Relaxed structures: P42/mnm SnO2(100) on Fm-3m SrTe(100)

3 cells of SnO2(100) on 2 of SrTe(100), with [010] along [011]; the film is strained by −0.6% and −1.8% in the plane and +1.4% along its normal. The learned potential PET-MAD placed the film on the substrate, for up to three pairs of terminations. DFT then relaxed up to 6 Å on each side of the interface, with the rest of the substrate held and the rest of the film rigid, and the same atoms of each slab alone.

The strained slab of P42/mnm SnO2(100) alone (48 O and 24 Sn atoms), relaxed in r2SCAN+rVV10:
72
Lattice="4.723 0 0 0 9.446 0 0 0 32" pbc="T T F"
O 0.512 1.575 6.515
O 0.512 4.723 6.515
O 0.512 7.872 6.515
Sn 1.131 0 7.556
Sn 1.131 3.149 7.556
Sn 1.131 6.298 7.556
O 2.25 1.575 8.41
O 2.25 4.724 8.41
O 2.25 7.872 8.41
O 4.539 0 9.097
O 4.539 3.149 9.097
O 4.539 6.298 9.097
Sn 3.554 1.575 9.981
Sn 3.554 4.723 9.981
Sn 3.554 7.872 9.981
O 2.612 0.001 10.9
O 2.611 3.149 10.9
O 2.611 6.298 10.9
O 0.254 1.574 11.461
O 0.254 4.723 11.461
O 0.254 7.872 11.461
Sn 1.185 0 12.384
Sn 1.185 3.148 12.384
Sn 1.185 6.297 12.384
O 2.088 1.579 13.341
O 2.088 4.727 13.341
O 2.088 7.876 13.341
O 4.449 0.005 13.839
O 4.449 3.153 13.839
O 4.449 6.302 13.839
Sn 3.546 1.575 14.795
Sn 3.546 4.723 14.795
Sn 3.546 7.872 14.795
O 2.641 3.144 15.748
O 2.641 6.293 15.748
O 2.641 9.442 15.748
O 0.28 1.57 16.251
O 0.28 4.718 16.251
O 0.28 7.867 16.251
Sn 1.185 0 17.205
Sn 1.185 3.148 17.205
Sn 1.185 6.297 17.205
O 2.088 1.579 18.161
O 2.088 4.727 18.161
O 2.088 7.876 18.161
O 4.449 0.005 18.66
O 4.449 3.153 18.66
O 4.449 6.302 18.66
Sn 3.546 1.575 19.615
Sn 3.546 4.723 19.615
Sn 3.546 7.872 19.615
O 2.616 0 20.537
O 2.616 3.149 20.537
O 2.616 6.297 20.537
O 0.249 1.574 21.105
O 0.249 4.723 21.105
O 0.249 7.872 21.105
Sn 1.194 0 22.022
Sn 1.194 3.148 22.022
Sn 1.194 6.297 22.022
O 2.177 1.575 22.906
O 2.177 4.723 22.906
O 2.177 7.872 22.906
O 4.61 0 23.593
O 4.61 3.149 23.593
O 4.61 6.298 23.593
Sn 3.498 1.575 24.451
Sn 3.498 4.723 24.451
Sn 3.498 7.872 24.451
O 2.884 0 25.493
O 2.884 3.149 25.493
O 2.884 6.297 25.493
